Relaxed structures from a DFT study of AlH2Br adsorbed on Mo(110)

They can include metastable forms and reference structures, such as a clean host or a free molecule. Learned potentials proposed many of the starting structures, and made any amorphous part.

A slab (AlBrH2Mo64), relaxed in rev-vdW-DF2 with the first 32 atoms held:
68
Lattice="10.9074 0 0 -3.6358 10.2836 0 0 0 25" pbc="T T F"
Mo 0 0 6
Mo 2.727 0 6
Mo 5.454 0 6
Mo 8.181 0 6
Mo -0.909 2.571 6
Mo 1.818 2.571 6
Mo 4.545 2.571 6
Mo 7.272 2.571 6
Mo -1.818 5.142 6
Mo 0.909 5.142 6
Mo 3.636 5.142 6
Mo 6.363 5.142 6
Mo -2.727 7.713 6
Mo 0 7.713 6
Mo 2.727 7.713 6
Mo 5.454 7.713 6
Mo 0.909 1.285 8.226
Mo 3.636 1.285 8.226
Mo 6.363 1.285 8.226
Mo 9.089 1.285 8.226
Mo 0 3.856 8.226
Mo 2.727 3.856 8.226
Mo 5.454 3.856 8.226
Mo 8.181 3.856 8.226
Mo -0.909 6.427 8.226
Mo 1.818 6.427 8.226
Mo 4.545 6.427 8.226
Mo 7.272 6.427 8.226
Mo -1.818 8.998 8.226
Mo 0.909 8.998 8.226
Mo 3.636 8.998 8.226
Mo 6.363 8.998 8.226
Mo 6.367 5.162 10.447
Mo -0.924 10.272 10.449
Mo 1.804 10.264 10.445
Mo 8.173 0.005 10.468
Mo 10.905 0.003 10.461
Mo 1.819 2.571 10.461
Mo 4.547 2.554 10.455
Mo 7.265 2.585 10.469
Mo 9.998 2.569 10.463
Mo -1.814 5.14 10.473
Mo 0.912 5.137 10.47
Mo 3.643 5.134 10.466
Mo -0.001 7.71 10.47
Mo 2.73 7.709 10.46
Mo 5.45 7.718 10.457
Mo 8.178 7.71 10.467
Mo 0.905 1.297 12.61
Mo 3.605 1.279 12.588
Mo 9.11 1.282 12.615
Mo 2.738 3.845 12.628
Mo 0.016 3.858 12.604
Mo 8.208 3.853 12.592
Mo -0.912 6.438 12.611
Mo 1.82 6.415 12.601
Mo 7.275 6.442 12.587
Mo 4.533 6.465 12.611
Mo -1.805 9.009 12.598
Mo 0.92 8.992 12.599
Mo 3.651 8.965 12.612
Mo 6.37 9.006 12.596
Mo 6.401 1.233 12.659
Mo 5.45 3.923 12.655
H 6.622 1.311 14.471
H 5.797 3.931 14.456
Al 5.087 2.298 14.709
Br 4.498 2.123 16.891

A slab (AlBrH2Mo64), relaxed in rev-vdW-DF2 with the first 32 atoms held:
68
Lattice="10.9074 0 0 -3.6358 10.2836 0 0 0 25" pbc="T T F"
Mo 0 0 6
Mo 2.727 0 6
Mo 5.454 0 6
Mo 8.181 0 6
Mo -0.909 2.571 6
Mo 1.818 2.571 6
Mo 4.545 2.571 6
Mo 7.272 2.571 6
Mo -1.818 5.142 6
Mo 0.909 5.142 6
Mo 3.636 5.142 6
Mo 6.363 5.142 6
Mo -2.727 7.713 6
Mo 0 7.713 6
Mo 2.727 7.713 6
Mo 5.454 7.713 6
Mo 0.909 1.285 8.226
Mo 3.636 1.285 8.226
Mo 6.363 1.285 8.226
Mo 9.089 1.285 8.226
Mo 0 3.856 8.226
Mo 2.727 3.856 8.226
Mo 5.454 3.856 8.226
Mo 8.181 3.856 8.226
Mo -0.909 6.427 8.226
Mo 1.818 6.427 8.226
Mo 4.545 6.427 8.226
Mo 7.272 6.427 8.226
Mo -1.818 8.998 8.226
Mo 0.909 8.998 8.226
Mo 3.636 8.998 8.226
Mo 6.363 8.998 8.226
Mo 0.017 0.013 10.45
Mo 8.196 -0.001 10.469
Mo 1.819 2.574 10.474
Mo 4.549 2.57 10.459
Mo 7.269 2.57 10.456
Mo 9.995 2.571 10.47
Mo 0.907 5.143 10.468
Mo 3.632 5.131 10.465
Mo 6.359 5.147 10.465
Mo 9.088 5.141 10.458
Mo -0.003 7.714 10.457
Mo 2.726 7.697 10.465
Mo 5.434 7.715 10.468
Mo 8.172 7.715 10.467
Mo -0.905 10.281 10.459
Mo 1.822 10.279 10.459
Mo 0.91 1.296 12.593
Mo 3.636 1.286 12.597
Mo 6.347 1.313 12.615
Mo 9.085 1.313 12.587
Mo 2.711 3.846 12.593
Mo 5.47 3.816 12.598
Mo -0.003 3.856 12.609
Mo 8.181 3.867 12.605
Mo -0.918 6.422 12.603
Mo 1.789 6.421 12.591
Mo 4.537 6.359 12.646
Mo 7.296 6.412 12.595
Mo -1.773 8.999 12.612
Mo 0.862 9.001 12.618
Mo 6.44 9.009 12.649
Mo 3.533 9.062 12.65
H 3.506 9.17 14.548
Al 4.983 8.215 14.592
H 6.494 9.049 14.575
Br 4.682 6.127 15.593

A slab (AlBrH2Mo64), relaxed in rev-vdW-DF2 with the first 32 atoms held:
68
Lattice="10.9074 0 0 -3.6358 10.2836 0 0 0 25" pbc="T T F"
Mo 0 0 6
Mo 2.727 0 6
Mo 5.454 0 6
Mo 8.181 0 6
Mo -0.909 2.571 6
Mo 1.818 2.571 6
Mo 4.545 2.571 6
Mo 7.272 2.571 6
Mo -1.818 5.142 6
Mo 0.909 5.142 6
Mo 3.636 5.142 6
Mo 6.363 5.142 6
Mo -2.727 7.713 6
Mo 0 7.713 6
Mo 2.727 7.713 6
Mo 5.454 7.713 6
Mo 0.909 1.285 8.226
Mo 3.636 1.285 8.226
Mo 6.363 1.285 8.226
Mo 9.089 1.285 8.226
Mo 0 3.856 8.226
Mo 2.727 3.856 8.226
Mo 5.454 3.856 8.226
Mo 8.181 3.856 8.226
Mo -0.909 6.427 8.226
Mo 1.818 6.427 8.226
Mo 4.545 6.427 8.226
Mo 7.272 6.427 8.226
Mo -1.818 8.998 8.226
Mo 0.909 8.998 8.226
Mo 3.636 8.998 8.226
Mo 6.363 8.998 8.226
Mo 7.289 2.588 10.439
Mo -0.01 7.691 10.439
Mo 5.45 0.003 10.453
Mo 10.904 0.004 10.454
Mo -0.899 2.569 10.46
Mo 1.83 2.563 10.472
Mo 4.548 2.573 10.468
Mo -1.808 5.135 10.459
Mo 0.914 5.133 10.46
Mo 3.631 5.144 10.454
Mo 6.356 5.146 10.471
Mo 2.731 7.712 10.465
Mo 5.439 7.723 10.471
Mo 8.175 7.718 10.471
Mo -0.91 10.28 10.468
Mo 4.547 10.28 10.465
Mo 0.899 1.278 12.606
Mo 6.434 1.328 12.598
Mo 9.146 1.253 12.603
Mo 8.211 3.844 12.604
Mo -0.011 3.864 12.618
Mo 2.73 3.868 12.606
Mo 5.422 3.898 12.607
Mo -0.887 6.402 12.604
Mo 1.867 6.385 12.603
Mo 4.548 6.435 12.616
Mo 7.262 6.434 12.6
Mo 0.893 8.917 12.598
Mo -1.868 9.014 12.607
Mo 6.356 8.993 12.616
Mo 3.619 1.297 12.686
Mo 3.624 9.007 12.684
H 6.718 2.955 13.705
H -0.547 8.106 13.705
Al 5.376 0.055 14.591
Br 3.498 1.384 15.458

A slab (AlBrH2Mo64), relaxed in rev-vdW-DF2 with the first 32 atoms held:
68
Lattice="10.9074 0 0 -3.6358 10.2836 0 0 0 25" pbc="T T F"
Mo 0 0 6
Mo 2.727 0 6
Mo 5.454 0 6
Mo 8.181 0 6
Mo -0.909 2.571 6
Mo 1.818 2.571 6
Mo 4.545 2.571 6
Mo 7.272 2.571 6
Mo -1.818 5.142 6
Mo 0.909 5.142 6
Mo 3.636 5.142 6
Mo 6.363 5.142 6
Mo -2.727 7.713 6
Mo 0 7.713 6
Mo 2.727 7.713 6
Mo 5.454 7.713 6
Mo 0.909 1.285 8.226
Mo 3.636 1.285 8.226
Mo 6.363 1.285 8.226
Mo 9.089 1.285 8.226
Mo 0 3.856 8.226
Mo 2.727 3.856 8.226
Mo 5.454 3.856 8.226
Mo 8.181 3.856 8.226
Mo -0.909 6.427 8.226
Mo 1.818 6.427 8.226
Mo 4.545 6.427 8.226
Mo 7.272 6.427 8.226
Mo -1.818 8.998 8.226
Mo 0.909 8.998 8.226
Mo 3.636 8.998 8.226
Mo 6.363 8.998 8.226
Mo 9.99 2.56 10.445
Mo 2.735 7.725 10.444
Mo 2.728 -0.001 10.457
Mo 5.452 0.004 10.461
Mo 8.181 0 10.462
Mo 1.82 2.568 10.467
Mo 4.543 2.573 10.469
Mo 7.268 2.571 10.461
Mo 0.904 5.145 10.464
Mo 3.64 5.141 10.466
Mo 6.364 5.141 10.457
Mo 9.079 5.141 10.459
Mo -2.722 7.709 10.463
Mo -0.003 7.723 10.459
Mo 5.463 7.712 10.462
Mo -3.632 10.276 10.462
Mo 0.944 1.263 12.614
Mo 3.661 1.277 12.604
Mo 6.382 1.272 12.616
Mo 9.076 1.298 12.591
Mo -0.042 3.821 12.608
Mo 5.47 3.836 12.604
Mo 8.17 3.87 12.614
Mo 4.576 6.402 12.614
Mo 7.267 6.422 12.617
Mo -0.942 6.451 12.642
Mo 1.837 6.479 12.607
Mo -1.814 9.005 12.617
Mo 0.893 9.004 12.614
Mo 3.62 9.007 12.591
Mo 6.363 8.998 12.594
Mo 2.744 3.844 12.679
H 1.203 2.946 13.758
H 3.077 5.598 13.758
Al 0.571 5.383 14.665
Br 0.949 5.125 16.883
